Relaxed surfaces of K2CsSnBS5 (P-1)

Miller indices refer to the conventional cell with roughly a = 13.7 Å, b = 6.8 Å, c = 7.0 Å, alpha = 73.0°, beta = 115.3°, gamma = 95.0°. A slab's termination, or an adsorbate's site, needn't be the most stable one. Unless it was free, the lattice is the bulk crystal's, which may come from another functional.

A (10-1) slab (4 B, 4 Cs, 8 K, 20 S and 4 Sn atoms), relaxed in r2SCAN+rVV10:
40
Lattice="6.7686 0 0 -0.7736 12.3208 0 0 0 28.4017" pbc="T T F"
S 5.668 10.205 8.134
Cs 2.42 8.925 8.243
K 5.136 0.797 8.763
S 2.061 5.637 8.901
K 5.523 5.727 9.471
B 2.052 3.998 9.574
S 0.473 3.035 9.805
S 1.756 11.798 10.024
S 3.522 3.151 10.252
Sn -0.524 10.416 10.393
Sn 1.713 1.409 11.195
S 0.85 8.665 11.448
S 4.533 8.636 11.451
S 5.489 12.293 11.715
B 6.076 7.767 11.903
K 2.586 5.93 12.189
S 6.115 6.148 12.65
K 2.774 11.051 13.005
Cs 5.42 2.943 13.245
S 2.155 1.84 13.456
S 1.102 9.254 14.946
Cs 4.606 8.151 15.157
K 0.483 0.043 15.397
S 3.911 4.946 15.752
K 0.671 5.164 16.213
B 3.949 3.327 16.499
S 3.762 11.122 16.687
S 2.406 2.43 16.954
S 5.492 2.458 16.951
Sn 1.544 9.686 17.206
Sn 3.781 0.678 18.009
S -0.265 7.943 18.15
S 0.727 11.617 18.378
S 2.784 8.059 18.597
B 1.205 7.096 18.828
K 4.502 5.367 18.93
S 1.196 5.457 19.501
K 4.89 10.297 19.639
Cs 0.837 2.169 20.159
S 4.357 0.89 20.268

A (110) slab (6 B, 6 Cs, 12 K, 30 S and 6 Sn atoms), relaxed in r2SCAN+rVV10:
60
Lattice="7.1041 0 0 -0.6369 13.6871 0 0 0 31.9337" pbc="T T F"
S 3.948 7.718 8.211
Cs 2.196 1.649 8.34
K 1.991 10.492 8.314
S 5.354 11.108 8.413
K 6.774 5.436 8.81
S 2.864 4.838 9.021
S 5.771 1.149 9.153
B 3.726 6.339 9.427
S 0.511 8.375 9.84
Sn 5.33 8.934 9.847
Sn 4.498 12.467 10.224
S 2.198 12.878 10.51
B 6.695 1.35 10.714
S 4.585 6.592 11.024
S 0.447 2.843 11.19
K 4.335 3.303 11.657
S 4.431 10.237 11.685
S 6.019 13.567 11.828
Cs 1.235 5.959 12.11
K 0.588 10.686 12.129
K 3.909 8.004 13.984
Cs 3.46 12.611 14.123
S 5.584 5.121 14.211
K 0.904 1.743 14.291
S 0.109 8.399 14.327
S 4.658 2.15 14.774
S -0.073 12.127 15.099
B 5.518 3.62 15.281
S 2.337 5.698 15.507
Sn 0.055 6.144 15.799
Sn 6.351 9.73 16.134
S 4.07 10.175 16.427
B 0.889 12.253 16.653
S 6.479 3.746 16.834
S 2.385 0.036 17.16
K 6.14 0.443 17.642
S 6.298 7.474 17.606
S 0.822 10.752 17.723
Cs 2.947 3.262 17.81
K 2.497 7.869 17.95
K 5.819 5.187 19.805
Cs 5.171 9.914 19.824
S 0.387 2.306 20.106
S 1.976 5.636 20.248
K 2.071 12.57 20.276
S 5.96 13.03 20.744
S 1.821 9.281 20.909
B 0.349 0.836 21.22
S 4.208 2.995 21.424
Sn 1.909 3.407 21.709
Sn 1.076 6.939 22.086
S 5.896 7.498 22.094
B 2.68 9.534 22.506
S 1.272 1.037 22.78
S 3.542 11.035 22.913
K -0.368 10.437 23.123
S 1.052 4.765 23.52
Cs 4.847 0.537 23.593
K 4.415 5.381 23.619
S 2.459 8.155 23.723

A (-211) slab (10 B, 10 Cs, 20 K, 50 S and 10 Sn atoms), relaxed in r2SCAN+rVV10:
100
Lattice="8.3067 0 0 -3.4061 14.0387 0 0 0 40.1736" pbc="T T F"
S 0.596 1.814 7.988
S -1.903 11.811 8.376
K -1.846 8.041 8.758
Cs 1.808 11.83 8.927
Sn 1.578 0.134 9.214
S 5.351 5.029 9.503
K 6.343 1.881 9.843
B 5.297 11.552 9.824
K 2.436 3.655 9.916
S 0.54 6.37 10.082
S 4.596 10.003 10.31
S 3.535 0.526 10.441
S 4.857 13.066 10.793
S 0.762 9.437 11
B 0.096 7.797 11.145
Sn 6.836 5.176 11.323
Cs 3.492 7.257 11.809
S -0.124 3.322 12.099
S -1.283 7.429 12.317
K -1.549 10.701 12.748
K 2.808 11.071 13.141
S 6.049 0.477 13.219
S 5.086 4.524 13.233
Cs 1.559 0.661 13.553
Sn 6.473 2.741 14.071
S 1.466 7.523 14.538
B 4.861 0.222 14.606
S 4.953 8.967 14.842
S 0.708 12.676 14.932
K 2.458 4.361 15.094
K -1.27 6.226 15.353
S 5.208 12.076 15.458
S 4.514 1.697 15.63
S -0.291 3.017 15.816
B 4.517 10.47 15.795
Sn 2.984 7.873 16.283
Cs -0.339 10.025 16.654
S 3.215 10.197 17.077
S 4.379 6.132 17.199
K 3.059 13.507 17.402
K -0.922 13.999 17.818
S 2.303 3.268 18.22
S 1.222 7.31 18.207
Cs 5.93 3.362 18.588
Sn 2.589 5.538 19.113
S -2.434 10.337 19.315
B 1.034 2.957 19.526
S 1.066 11.76 19.627
S 0.322 1.352 19.797
K -1.492 7.119 19.946
K 3.173 9.061 20.227
S 4.765 0.789 20.376
S 0.615 4.42 20.546
B 0.647 13.223 20.648
S 4.115 5.843 20.859
Sn -0.908 10.642 21.061
Cs 4.058 12.818 21.586
S 0.459 8.87 21.966
S -0.622 12.912 21.954
K 2.603 2.181 22.355
K 6.929 2.673 22.771
S 5.609 10.048 22.975
S 6.773 5.983 23.097
Cs 2.02 6.155 23.519
Sn -1.302 8.306 23.891
B 5.471 5.71 24.379
S 1.972 13.163 24.357
S 0.573 0.444 24.544
S 4.78 4.104 24.716
K 2.952 9.954 24.82
K -0.777 11.818 25.08
S 0.974 3.504 25.242
S 5.035 7.213 25.331
B 0.227 1.919 25.568
S 0.215 8.657 25.636
Sn 3.515 13.438 26.103
Cs 3.529 1.48 26.621
S 4.902 11.656 26.94
S 7.345 1.664 26.955
K -1.127 5.109 27.033
K 3.23 5.479 27.425
S 2.964 8.751 27.857
S 1.805 12.858 28.074
Cs -1.81 8.922 28.365
Sn 3.152 11.004 28.851
B 1.586 8.383 29.028
S 0.919 6.743 29.174
S 5.131 3.114 29.381
S 1.552 1.615 29.733
S 5.392 6.177 29.864
S 1.141 9.809 30.092
K 7.052 0.26 30.331
B 4.691 4.628 30.349
K -0.754 12.525 30.258
S 4.637 11.151 30.671
Sn 3.51 2.007 30.96
Cs -0.127 4.35 31.246
K 3.527 8.139 31.415
S 3.585 4.369 31.798
S 4.492 0.327 32.186

A (1-10) slab (6 B, 6 Cs, 12 K, 30 S and 6 Sn atoms), relaxed in r2SCAN+rVV10:
60
Lattice="7.1041 0 0 -3.9009 14.0864 0 0 0 31.7115" pbc="T T F"
Cs 2.419 4.444 8.073
K 6.372 1.487 8.587
S 1.791 12.592 8.59
S 2.564 1.126 8.702
S -1.977 11.176 8.86
S 0.756 7.363 8.988
S -1.16 4.769 9.09
Sn -0.407 13.082 9.065
K 4.395 7.901 9.231
B -0.176 6.136 9.859
B -1.756 11.044 10.663
S 2.869 4.987 11.401
S -0.773 12.384 11.483
Sn 5.114 4.36 11.622
K 0.933 9.237 11.608
S 5.832 2.064 11.683
S -0.392 6.219 11.702
S -2.449 9.755 11.672
K 2.51 1.689 11.833
Cs 2.775 12.847 11.995
Cs 4.096 7.483 13.94
K 1.235 4.737 14.168
S 5.031 4.229 14.329
S 4.22 0.105 14.357
Sn 5.828 1.954 14.367
S 0.983 1.369 14.523
S 2.375 10.636 14.534
K -1.096 11.089 14.632
S 0.571 8.037 14.776
B 1.545 9.407 15.511
B 4.215 0.155 16.2
S 5.19 1.525 16.935
K 2.955 12.56 17.079
S 4.777 8.193 17.188
S -0.515 13.012 17.178
Sn -0.068 7.608 17.344
S 0.729 5.333 17.383
S 1.54 9.457 17.355
K 4.525 4.825 17.544
Cs 1.664 2.079 17.771
Cs -0.916 10.802 19.716
K 3.25 7.873 19.878
S 6.152 3.343 20.01
S -0.072 7.498 20.028
S -2.796 13.894 20.039
K 4.827 0.325 20.104
Sn 0.646 5.203 20.09
S 2.633 11.265 20.228
S 2.891 4.576 20.31
B -3.489 12.605 21.049
B 5.936 3.426 21.853
K 1.366 1.661 22.481
S -0.184 4.793 22.621
Sn 2.266 10.566 22.646
S 5.004 2.2 22.723
S -3.268 12.472 22.851
S 3.196 8.436 23.01
K -0.612 8.075 23.125
S 0.068 11.057 23.122
Cs 3.341 5.118 23.639

A (210) slab (6 B, 6 Cs, 12 K, 30 S and 6 Sn atoms), relaxed in r2SCAN+rVV10 with the first 20 atoms held:
60
Lattice="7.1041 0 0 -2.557 17.5548 0 0 0 30.1879" pbc="T T F"
Cs 1.543 13.253 12.727
S 5.102 12.489 13.437
Sn 4.434 9.888 13.63
K -1.605 15.908 13.806
S 2.168 10.202 14.124
S 4.405 7.263 14.2
S 2.095 16.128 14.307
K 0.602 7.535 14.642
S 5.548 1.582 14.751
B -1.024 12.094 14.932
B 2.954 17.363 15.256
S -1.061 10.32 15.437
K 3.884 4.367 15.546
S -0.166 13.329 15.881
S 0.081 4.639 15.988
S 2.318 1.7 16.064
K 3.534 13.549 16.382
Sn 0.053 2.014 16.558
S 3.932 16.968 16.751
Cs 0.386 16.204 17.461
Cs 2.401 0.343 7.913
S 3.176 16.384 8.073
S 2.403 12.309 9.285
K -0.372 4.188 9.511
Sn 2.118 14.614 9.461
B 3.832 16.948 9.728
S 2.786 3.185 9.77
S 3.86 6.179 10.022
S 6.952 1.035 10.062
K -1.64 12.615 10.136
S 0.022 15.363 10.203
B 3.675 4.444 10.656
K 1.836 9.096 10.957
S 3.757 15.651 11.04
S 5.214 9.335 11.418
S 0.454 6.374 11.686
K 4.286 0.724 11.798
Sn 5.244 6.726 11.984
S 4.56 4.13 12.232
Cs 1.035 3.156 12.87
Cs 3.452 8.746 17.318
S -0.074 7.772 17.956
Sn 6.346 5.176 18.204
K 0.201 11.178 18.39
S 4.033 5.528 18.502
S 6.376 2.567 18.769
S -1.827 13.806 19.148
K 2.651 2.806 19.231
B 0.811 7.458 19.532
S 1.907 14.094 19.985
S 4.639 10.867 20.126
K 3.57 16.842 20.052
S 0.626 5.723 20.166
S 1.701 8.717 20.418
B 5.202 12.509 20.459
K 4.858 7.714 20.677
Sn -0.189 14.843 20.727
S -0.474 17.148 20.903
S -1.246 13.072 22.115
Cs 2.086 11.559 22.275

A (40-1) slab (8 B, 8 Cs, 16 K, 40 S and 8 Sn atoms), relaxed in r2SCAN+rVV10 with the first 44 atoms held:
80
Lattice="6.7686 0 0 6.7177 24.7954 0 0 0 35.0166" pbc="T T F"
S 8.414 19.285 13.478
Sn 6.444 3.616 14.04
Sn 7.042 21.18 14.234
S 5.072 5.51 14.796
S 8.167 5.495 14.903
K 5.35 11.197 14.933
S 9.217 22.471 15.141
Cs 5.325 16.076 15.177
B 6.617 6.375 15.314
S 8.917 10.968 15.43
K 11.957 24.173 15.394
S 6.971 1.982 15.63
S 8.531 16.894 16.015
S 6.585 7.908 16.216
B 8.885 12.5 16.331
K 10.263 19.498 16.252
Cs 3.408 2.8 16.468
S 6.234 21.2 16.504
K 3.383 7.679 16.713
S 7.334 13.381 16.743
S 3.661 13.366 16.849
Sn 8.409 22.491 17.412
Sn 9.057 15.26 17.605
S 7.037 24.386 18.167
K 7.365 5.277 18.304
S 10.132 24.371 18.274
Cs 7.34 10.156 18.548
S 11.232 16.552 18.512
B 1.863 0.456 18.686
S 4.164 5.048 18.801
K 7.203 18.254 18.765
S 8.935 20.857 19.002
S 3.778 10.975 19.386
S 1.831 1.989 19.587
K 5.509 13.578 19.623
B 4.132 6.581 19.702
Cs 12.141 21.676 19.84
S 8.249 15.28 19.876
K 5.398 1.759 20.084
S 2.581 7.461 20.114
S 5.676 7.446 20.221
Sn 10.424 16.572 20.783
Sn 4.304 9.341 20.976
S 9.052 18.466 21.539
Cs 1.128 3.24 8.473
S 11.037 22.892 8.7
K 7.581 22.94 9.267
S 4.247 4.255 9.518
B 11.09 24.485 9.476
S 5.977 0.604 9.73
S 2.944 0.595 10.179
Sn 4.791 2.426 10.873
S 7.171 3.458 11.757
Cs 10.234 21.893 11.862
S 6.838 16.887 12.04
K 10.106 17.184 12.02
K 3.018 5.282 12.252
S 6.585 22.811 12.597
B 6.846 18.413 12.936
K 1.486 0.643 12.997
S 4.206 2.329 13.206
S 5.329 19.301 13.475
S 5.369 18.451 21.542
S 6.542 10.627 21.81
K 9.262 12.313 22.02
B 10.62 19.339 22.081
S 4.113 14.941 22.42
K 7.73 7.674 22.765
K 7.359 20.568 22.997
S 10.628 20.864 22.976
Cs 7.232 15.858 23.155
S 3.577 9.499 23.26
Sn 5.957 10.53 24.144
S 7.804 12.361 24.837
S 4.771 12.353 25.287
S 6.501 8.701 25.499
B 6.376 13.267 25.541
K 9.885 14.812 25.75
S 6.429 14.86 26.317
Cs 2.851 9.716 26.543

A (-121) slab (8 B, 8 Cs, 16 K, 40 S and 8 Sn atoms), relaxed in r2SCAN+rVV10:
80
Lattice="12.3451 0 0 -1.0527 13.8571 0 0 0 30.8467" pbc="T T F"
S 8.931 5.273 8.414
K 12.31 0.241 9.231
B 8.008 5.751 9.926
S 2.993 10.842 9.891
Sn 10.666 4.582 10.006
S 0.387 5.641 10.004
S 6.32 6.252 9.973
Cs 3.225 7.381 10.127
K 5.215 13.044 10.208
S 3.088 0.633 10.322
Cs 8.555 9.161 10.351
S -0.615 11.254 10.53
S 10.58 2.322 10.588
Sn 1.423 12.396 11.239
S 8.491 12.794 11.276
K 6.403 3.383 11.441
S 8.983 5.697 11.515
B 3.884 10.64 11.474
K 1.251 2.979 11.639
S 5.478 9.868 11.631
K 11.754 7.423 12.46
Sn 10.406 11.968 12.639
B 7.742 13.479 12.821
S 7.192 0.409 12.892
S 3.054 11.502 12.891
S 3.737 4.543 12.966
K 6.084 6.996 13.244
S -0.074 13.4 13.237
S 2.482 8.084 13.516
S 10.129 9.846 13.611
Cs 9.523 2.993 13.855
Cs 4.029 1.006 14.005
S 0.166 4.637 14.197
S 8.75 13.265 14.328
K 6.019 11.143 14.448
B 4.693 4.411 14.526
Sn 2.1 6.026 14.558
S 6.312 3.681 14.655
S 9.411 6.54 14.854
K 0.786 10.456 14.905
K 0.172 1.267 15.942
S 3.892 5.182 15.993
S 6.991 8.041 16.192
Sn 11.204 5.696 16.288
B 8.61 7.311 16.321
K 7.285 0.579 16.398
S 3.501 12.315 16.518
S 0.792 7.086 16.65
Cs 9.275 10.716 16.842
Cs 3.78 8.729 16.992
S 3.175 1.876 17.236
S 10.821 3.638 17.331
K 7.219 4.726 17.603
S -0.02 12.18 17.609
S 9.566 7.18 17.88
S 10.249 0.22 17.956
S 6.111 11.313 17.955
B 4.509 12.1 18.025
Sn 1.845 13.612 18.208
K 1.55 4.299 18.386
S 7.825 1.854 19.216
K -0.293 8.743 19.208
S 4.32 6.026 19.332
B 9.419 1.083 19.372
K 6.901 8.34 19.405
S 3.759 12.786 19.571
Sn 10.827 13.183 19.608
S 1.573 0.468 20.317
S 2.724 9.401 20.259
Cs 4.748 2.562 20.496
S 10.216 11.089 20.525
K 7.035 12.535 20.639
Cs 10.078 4.341 20.72
S 0.572 6.081 20.843
Sn 2.637 7.14 20.841
S 6.983 5.47 20.874
B 5.295 5.971 20.921
S 10.311 0.88 20.956
K 0.993 11.481 21.615
S 4.372 6.449 22.433

A (-121) slab (12 B, 12 Cs, 24 K, 60 S and 12 Sn atoms), relaxed in r2SCAN+rVV10:
120
Lattice="12.3451 0 0 -1.0527 13.8571 0 0 0 37.4617" pbc="T T F"
S 8.924 5.31 8.419
K 12.222 0.21 9.292
S 3.007 10.846 9.837
B 8.017 5.797 9.936
Sn 10.669 4.621 10.003
S 0.393 5.67 9.974
S 6.328 6.293 9.999
Cs 3.233 7.397 10.111
S 3.046 0.622 10.237
K 5.208 13.079 10.192
Cs 8.56 9.195 10.345
S -0.624 11.2 10.544
S 10.561 2.367 10.605
Sn 1.411 12.385 11.173
S 8.511 12.81 11.286
B 3.89 10.66 11.428
K 6.472 3.442 11.472
S 9.004 5.752 11.517
K 1.262 3.008 11.593
S 5.489 9.907 11.61
K 11.772 7.494 12.416
Sn 10.411 11.974 12.661
S 3.046 11.525 12.831
B 7.766 13.513 12.828
S 7.217 0.448 12.882
S 3.754 4.571 12.983
S -0.07 13.432 13.172
K 6.072 7.057 13.277
S 2.511 8.127 13.508
S 10.125 9.867 13.658
Cs 4.044 1.029 13.849
Cs 9.514 3.034 13.873
S 0.165 4.7 14.134
S 8.763 13.295 14.341
K 5.995 11.222 14.433
B 4.694 4.44 14.55
Sn 2.094 6.074 14.54
S 6.304 3.697 14.704
S 9.4 6.566 14.847
K 0.81 10.481 14.88
K 0.131 1.269 15.826
S 3.885 5.245 15.998
Sn 11.196 5.698 16.265
S 6.965 7.965 16.304
B 8.589 7.236 16.355
S 3.481 12.312 16.377
K 7.159 0.69 16.496
S 0.777 7.105 16.637
Cs 9.195 10.68 16.915
S 3.261 1.947 17.03
Cs 3.813 8.704 17.043
S 10.916 3.593 17.256
S -0.103 12.351 17.405
K 6.738 4.847 17.705
S 9.551 7.057 17.903
B 4.431 12.115 17.93
S 10.127 0.288 18.031
S 6.049 11.379 17.975
Sn 1.825 13.696 17.973
K 1.637 4.303 18.271
K -0.255 8.789 19.191
S 3.6 12.804 19.431
B 9.297 0.977 19.531
S 7.679 1.713 19.487
Sn 10.85 13.253 19.489
S 4.176 6.035 19.559
K 6.989 8.245 19.757
S 1.485 0.741 20.057
S 2.811 9.499 20.205
Cs 9.914 4.388 20.419
S 10.466 11.145 20.432
Cs 4.533 2.412 20.547
S 0.605 5.987 20.824
K 6.568 12.402 20.966
S 10.247 0.78 21.085
B 5.138 5.856 21.106
S 6.762 5.127 21.157
Sn 2.532 7.394 21.196
S 9.842 7.847 21.464
K 1.251 11.823 21.636
K 0.572 2.611 22.582
S 4.327 6.526 22.615
S 7.423 9.394 22.758
Sn 11.634 7.018 22.922
B 9.033 8.652 22.912
K 7.732 1.87 23.029
S 3.912 13.654 23.121
S 1.217 8.392 23.328
Cs 4.213 10.058 23.589
Cs 9.683 12.063 23.613
S 3.603 3.225 23.803
S 11.216 4.965 23.954
K 7.655 6.035 24.185
S 0.4 13.517 24.289
S 9.974 8.521 24.479
S 10.682 1.566 24.63
S 6.51 12.644 24.58
B 4.909 13.436 24.634
Sn 3.316 1.118 24.801
K 1.955 5.598 25.045
S 8.238 3.185 25.852
S 4.723 7.339 25.945
K 0.12 10.084 25.869
B 9.838 2.432 26.034
K 7.256 9.65 25.989
S 5.216 0.281 26.175
Sn -0.029 0.707 26.289
S 2.006 1.892 26.918
S 3.167 10.725 26.857
Cs 5.167 3.897 27.117
S 10.681 12.47 27.225
K 8.519 0.013 27.27
Cs 10.494 5.694 27.351
S 7.4 6.799 27.463
B 5.71 7.295 27.526
S 0.989 7.422 27.488
Sn 3.059 8.471 27.458
S 10.721 2.246 27.625
K 1.506 12.882 28.17
S 4.803 7.782 29.043

A (011) slab (6 B, 6 Cs, 12 K, 30 S and 6 Sn atoms), relaxed in r2SCAN+rVV10 with the first 20 atoms held:
60
Lattice="8.3067 0 0 4.3402 12.9964 0 0 0 31.9887" pbc="T T F"
S 4.648 3.261 13.431
S 6.646 5.694 13.804
Cs 1.901 5.438 14.198
K 11.379 9.885 14.188
B 5.356 4.541 14.442
S 5.822 11.359 14.499
S 8.701 8.397 15.229
K 6.923 1.94 15.66
S 9.306 12.084 15.781
Sn 7.331 10.26 15.91
Sn 6.904 6.589 16.079
S 4.928 4.765 16.208
K 2.972 1.912 16.329
S 5.534 8.452 16.76
S 8.412 5.49 17.49
B 8.879 12.308 17.546
K 2.856 6.964 17.8
Cs 4.027 11.411 17.791
S 7.589 11.155 18.185
S 5.247 0.592 18.558
S 10.412 7.279 8.518
S 8.426 4.772 8.664
Cs 5.732 7.022 8.935
K 7.181 11.811 9.165
B 9.157 6.208 9.393
S 5.369 0.666 9.481
S 4.198 10.29 9.707
Sn 11.197 12.162 10.507
S 0.743 0.809 10.572
Sn 10.739 8.477 10.643
K 2.329 3.682 10.773
K 6.837 3.221 11.049
S 8.768 6.781 11.095
S 9.373 10.386 11.277
S 3.961 7.428 12.106
B 8.562 1.003 12.325
K 6.732 8.819 12.575
Cs 3.686 0.201 12.702
S 11.548 12.882 12.869
S 0.889 2.296 13.387
S 0.699 1.556 18.601
S 2.687 3.967 19.12
Cs 6.209 3.651 19.287
K 7.503 8.03 19.414
B 1.333 2.849 19.664
S 10.274 9.42 19.883
S 4.862 6.463 20.712
K 3.058 0.632 20.94
S 5.466 10.068 20.894
K 7.566 0.171 21.216
Sn 3.496 8.372 21.345
S 9.151 3.044 21.417
Sn 3.038 4.686 21.481
S 10.036 6.558 22.282
S 4.526 3.186 22.508
B 5.078 10.641 22.596
K 7.054 5.038 22.823
Cs 8.503 9.827 23.054
S 5.809 12.077 23.324
S 3.823 9.57 23.471

A (30-1) slab (6 B, 6 Cs, 12 K, 30 S and 6 Sn atoms), relaxed in r2SCAN+rVV10 with the first 34 atoms held:
60
Lattice="6.7686 0 0 1.9644 19.1745 0 0 0 33.0639" pbc="T T F"
K 7.365 5.928 13.167
S 3.778 11.727 13.231
Sn 3.655 17.482 13.621
S 4.164 5.789 13.696
S 0.319 0.306 14.032
S 3.414 0.31 14.14
B 4.132 7.457 14.314
B 1.863 1.248 14.39
S 2.581 8.396 14.565
S 5.676 8.4 14.672
S 1.831 2.916 15.008
Sn 4.304 10.398 15.083
K 5.398 2.777 15.538
S 4.182 16.153 15.474
S 6.479 11.829 15.749
K 2.45 13.548 15.699
Cs 7.388 17.106 16.155
Cs 2.587 5.539 16.909
S 3.496 10.816 17.315
K 7.525 9.097 17.365
K 2.612 0.693 17.526
S 5.793 6.492 17.59
Sn 5.671 12.247 17.981
S 6.179 0.555 18.056
S 4.299 14.245 18.392
S 7.394 14.249 18.499
B 6.147 2.222 18.674
B 5.843 15.188 18.75
S 4.596 3.161 18.924
S 0.923 3.165 19.032
Sn 6.319 5.163 19.442
S 5.811 16.856 19.368
S 6.197 10.918 19.833
K 2.61 16.717 19.897
Cs 5.101 16.122 8.208
S 8.218 17.309 9.057
S 1.512 11.104 9.339
B 1.567 12.81 9.821
K 4.82 11.253 9.914
S 3.172 13.753 9.904
S 6.91 13.826 10.359
Sn 1.992 15.749 10.716
S 4.377 16.919 11.402
K 6.994 18.803 11.567
Cs 7.467 10.664 12.629
S 8.18 16.069 13.03
K 5.45 14.36 13.118
K 4.524 8.285 19.946
S 1.795 6.576 20.034
Cs 2.508 11.981 20.435
K 2.981 3.841 21.497
S 5.597 5.726 21.662
Sn 1.215 6.896 22.348
S 3.065 8.819 22.705
S 6.802 8.892 23.16
B 1.64 9.835 23.243
K 5.154 11.392 23.15
S 1.694 11.541 23.725
S 1.756 5.336 24.007
Cs 4.874 6.523 24.856

A (001) slab (6 B, 6 Cs, 12 K, 30 S and 6 Sn atoms), relaxed in r2SCAN+rVV10:
60
Lattice="6.7686 0 0 1.2417 13.5313 0 0 0 37.9769" pbc="T T F"
S 3.639 7.912 7.766
K 6.96 7.874 7.999
B 3.698 7.154 9.351
S 2.132 6.646 10.251
S 5.199 6.771 10.351
K 6.955 4.072 10.511
S 1.482 1.261 11.504
Cs 4.989 0.294 12.127
S 4.293 3.648 12.166
Sn 3.497 5.922 12.18
Cs 7.15 8.332 12.97
Sn 2.088 2.664 13.285
S 1.305 4.945 13.449
S 4.004 7.405 13.922
S 6.142 11.383 14.42
K 2.82 11.743 14.825
S 3.533 1.716 15.046
K 5.378 4.524 15.113
S 0.449 1.672 15.162
B 6.108 10.291 15.834
B 2.022 1.174 15.947
K 2.429 6.9 16.561
S 4.518 9.711 16.572
S 7.6 9.728 16.711
K 6.607 13.255 17.136
S 2.12 0.164 17.412
S 3.795 4.075 17.764
S 6.544 6.515 18.392
Cs 0.573 3.194 18.51
Sn 5.773 8.794 18.477
Sn 4.303 5.562 19.5
Cs 2.735 11.162 19.467
S 3.532 7.841 19.585
S 6.282 10.281 20.213
S 6.715 0.66 20.565
K 3.47 1.101 20.84
S 2.476 4.628 21.266
S 5.558 4.645 21.405
K 0.879 7.456 21.416
B 1.286 13.182 22.03
B 3.969 4.065 22.143
S 2.858 12.684 22.814
K 4.698 9.832 22.864
S 6.544 12.64 22.93
K 0.488 2.613 23.152
S 3.934 2.973 23.556
S 6.073 6.951 24.055
S 2.003 9.411 24.528
Sn 1.219 11.692 24.692
Cs 2.926 6.024 25.007
Cs 3.845 0.531 25.85
Sn 6.579 8.434 25.796
S 5.784 10.708 25.811
S 1.826 13.095 26.473
K 3.121 10.283 27.466
S 4.877 7.585 27.626
S 1.176 7.71 27.726
B 6.379 7.202 28.626
K 3.116 6.482 29.978
S 6.438 6.444 30.211

A (01-1) slab (8 B, 8 Cs, 16 K, 40 S and 8 Sn atoms), relaxed in r2SCAN+rVV10 with the first 32 atoms held:
80
Lattice="11.1159 0 0 -4.4762 12.8297 0 0 0 32.2623" pbc="T T F"
B 3.482 9.95 13.074
S 5.051 10.857 13.327
Sn 1.792 3.375 13.413
K 5.845 2.503 13.71
S 0.43 12.125 13.69
S -2.46 7.789 14.12
S 2.913 8.674 14.175
K 10.201 1.13 14.585
S 0.024 4.338 14.605
Sn 3.138 0.258 14.882
S 6.519 5.606 14.968
B 8.088 6.513 15.221
S -3.203 11.611 15.505
S 3.098 2.554 15.613
K 6.005 8.905 16.022
Cs 3.021 5.991 16.138
Cs 2.782 11.683 16.125
K -0.203 8.769 16.24
S 7.18 2.29 16.649
S -2.111 6.063 16.757
B -2.286 11.161 17.041
S -0.717 12.068 17.294
Sn 7.141 4.586 17.38
S 10.254 0.506 17.658
K 0.077 3.714 17.677
S 2.889 9 18.088
S -2.854 9.885 18.142
K 4.433 2.341 18.552
S 5.372 5.549 18.572
Sn 8.486 1.469 18.849
S 0.751 6.817 18.935
B 2.321 7.724 19.188
Cs 3.417 9.439 8.181
S 9.349 3.421 8.527
K 0.269 5.689 8.473
S -0.185 10.394 8.627
S 2.921 12.769 8.905
B -0.861 9.06 9.35
Sn 7.718 2.218 9.668
S 6.162 11.034 9.712
K 0.314 1.381 9.751
S 2.996 6.595 10.057
S -1.565 7.728 10.096
S 5.821 3.224 10.573
K 4.777 0.183 10.689
Sn 4.343 11.913 10.902
S 1.086 4.239 11.029
B 2.606 5.253 11.151
S 2.546 10.357 11.544
S 8.866 1.347 11.807
Cs 8.776 4.88 12.037
K 5.297 7.51 12.157
Cs -2.622 10.502 12.153
K 0.716 7.365 12.417
S 1.836 1.069 12.696
S 3.587 4.897 12.692
S 8.442 3.776 19.567
S 2.215 12.777 19.57
K 5.086 10.309 19.845
Cs 8.424 7.172 20.109
K 0.506 10.164 20.106
Cs -2.974 12.794 20.225
S 1.412 3.497 20.455
S 3.256 7.316 20.718
B 3.196 12.421 21.111
S 9.193 0.605 21.234
Sn 1.459 5.761 21.361
K 5.501 4.662 21.573
S 4.457 1.62 21.689
S 7.367 9.946 22.167
S 2.806 11.079 22.205
K -1.152 3.463 22.511
Sn 2.56 2.626 22.594
S -0.36 6.64 22.551
B 6.663 8.614 22.912
S 2.881 4.904 23.357
S 5.987 7.28 23.635
S 0.929 1.423 23.735
K 5.533 11.984 23.789
Cs 2.385 8.235 24.082
